Relaxed structures: Fm-3m Cu(111) on P-6m2 WN(0001)

9 cells of Cu(111) on 7 of WN(0001), with [1-10] along [5-4-10]; the film is strained by −0.6% and −0.6% in the plane and +0.4% along its normal. The learned potential PET-MAD placed the film on the substrate, for up to three pairs of terminations. DFT then relaxed up to 6 Å on each side of the interface, with the rest of the substrate held and the rest of the film rigid, and the same atoms of each slab alone.

The interface (Cu54N28W28), relaxed in r2SCAN+rVV10:
110
Lattice="-1.4224 7.3912 0 -5.6898 -4.9275 0 0 0 35.84" pbc="T T F"
N -5.683 -3.28 6.791
N -4.261 -0.816 6.791
N -1.416 -0.817 6.791
N -5.683 1.647 6.791
N -2.838 1.647 6.791
N -4.261 4.111 6.791
N -1.416 4.111 6.791
W -5.684 -4.923 7.92
W -4.262 -2.46 7.92
W -5.684 0.004 7.92
W -2.84 0.004 7.92
W -4.262 2.468 7.92
W -1.417 2.468 7.92
W -2.84 4.932 7.92
N -5.687 -3.283 9.458
N -4.265 -0.819 9.458
N -1.42 -0.819 9.458
N -5.687 1.645 9.458
N -2.842 1.645 9.458
N -4.265 4.109 9.458
N -1.42 4.109 9.458
W -5.688 -4.925 10.829
W -4.266 -2.461 10.829
W -5.688 0.002 10.829
W -2.843 0.002 10.829
W -4.266 2.466 10.829
W -1.421 2.466 10.829
W -2.844 4.93 10.829
N -5.691 -3.286 12.266
N -4.268 -0.821 12.27
N -1.423 -0.821 12.267
N -5.692 1.643 12.267
N -2.842 1.639 12.267
N -4.27 4.105 12.266
N -1.423 4.108 12.269
W -4.264 -2.466 13.708
W -5.69 -0.002 13.709
W -2.851 0.003 13.71
W -4.261 2.458 13.706
W -1.424 2.472 13.706
W -2.855 4.922 13.705
W -1.422 7.39 13.704
N -5.697 -3.276 15.098
N -4.271 -0.823 15.124
N -1.43 -0.827 15.094
N -5.682 1.642 15.097
N -2.828 1.654 15.113
N -4.273 4.084 15.115
N -1.443 4.122 15.111
W -0.004 0.001 16.51
W -4.261 -2.477 16.56
W -5.703 -0.004 16.562
W -2.845 0.012 16.559
W -4.257 2.37 16.578
W -1.358 2.522 16.572
W -2.931 4.961 16.573
Cu -5.274 -3.571 18.738
Cu -1.392 -0.314 18.739
Cu -6.155 1.416 18.739
Cu -3.216 -1.812 18.794
Cu -5.658 -1.242 18.794
Cu -3.945 0.583 18.794
Cu -2.081 2.062 18.894
Cu -4.295 3.224 18.898
Cu -2.181 4.561 18.896
Cu -4.704 -2.22 20.86
Cu -2.856 -0.502 20.861
Cu -5.266 0.242 20.86
Cu -0.945 1.08 20.875
Cu -3.384 1.921 20.933
Cu -5.709 2.727 20.876
Cu -1.408 3.497 20.933
Cu -3.763 4.42 20.935
Cu -1.902 6.031 20.877
Cu -4.276 -0.826 22.93
Cu -0.009 -0.004 22.949
Cu -6.156 -2.477 22.959
Cu -1.906 -1.627 22.958
Cu -2.378 0.825 22.951
Cu -4.766 1.627 22.957
Cu -2.854 3.281 22.971
Cu -5.218 4.097 22.952
Cu -0.964 4.921 22.951
Cu -5.227 -3.569 25.015
Cu -3.33 -1.926 25.015
Cu -5.701 -1.105 25.015
Cu -1.434 -0.284 25.015
Cu -3.805 0.538 25.015
Cu -6.175 1.359 25.015
Cu -1.908 2.18 25.015
Cu -4.279 3.001 25.015
Cu -2.382 4.644 25.015
Cu -4.758 -2.207 27.055
Cu -2.862 -0.564 27.055
Cu -5.232 0.257 27.055
Cu -0.965 1.078 27.055
Cu -3.336 1.9 27.055
Cu -5.707 2.721 27.055
Cu -1.439 3.542 27.055
Cu -3.81 4.363 27.055
Cu -1.913 6.006 27.055
Cu -4.284 -0.837 29.092
Cu -2.387 0.805 29.092
Cu -4.758 1.627 29.092
Cu -0.491 2.448 29.092
Cu -2.862 3.269 29.092
Cu -5.232 4.09 29.092
Cu -0.965 4.912 29.092
Cu -3.336 5.733 29.092
Cu -1.439 7.375 29.092

The strained slab of Fm-3m Cu(111) alone (Cu54), relaxed in r2SCAN+rVV10:
54
Lattice="-1.4224 7.3912 0 -5.6898 -4.9275 0 0 0 24" pbc="T T F"
Cu -5.225 -3.565 6.868
Cu -3.328 -1.922 6.868
Cu -5.699 -1.101 6.868
Cu -1.431 -0.28 6.868
Cu -3.802 0.542 6.868
Cu -6.173 1.363 6.868
Cu -1.906 2.184 6.868
Cu -4.276 3.005 6.868
Cu -2.38 4.648 6.868
Cu -4.75 -2.194 8.908
Cu -2.854 -0.552 8.908
Cu -5.224 0.27 8.908
Cu -0.957 1.091 8.908
Cu -3.328 1.912 8.908
Cu -5.699 2.733 8.908
Cu -1.431 3.555 8.908
Cu -3.802 4.376 8.908
Cu -1.905 6.018 8.908
Cu -3.802 -3.287 10.963
Cu -1.905 -1.644 10.963
Cu -4.276 -0.823 10.963
Cu -0.009 -0.002 10.963
Cu -2.379 0.82 10.963
Cu -4.75 1.641 10.963
Cu -0.483 2.462 10.963
Cu -2.853 3.283 10.963
Cu -0.957 4.926 10.963
Cu -5.226 -3.566 13.018
Cu -3.329 -1.923 13.018
Cu -5.7 -1.102 13.018
Cu -1.433 -0.281 13.018
Cu -3.803 0.54 13.018
Cu -6.174 1.361 13.018
Cu -1.907 2.183 13.018
Cu -4.277 3.004 13.018
Cu -2.381 4.646 13.018
Cu -4.757 -2.204 15.058
Cu -2.86 -0.561 15.058
Cu -5.231 0.26 15.058
Cu -0.964 1.081 15.058
Cu -3.335 1.902 15.058
Cu -5.705 2.724 15.058
Cu -1.438 3.545 15.058
Cu -3.809 4.366 15.058
Cu -1.912 6.008 15.058
Cu -3.809 -3.298 17.095
Cu -1.912 -1.656 17.095
Cu -4.283 -0.834 17.095
Cu -0.015 -0.013 17.095
Cu -2.386 0.808 17.095
Cu -4.757 1.629 17.095
Cu -0.49 2.451 17.095
Cu -2.86 3.272 17.095
Cu -0.964 4.914 17.095
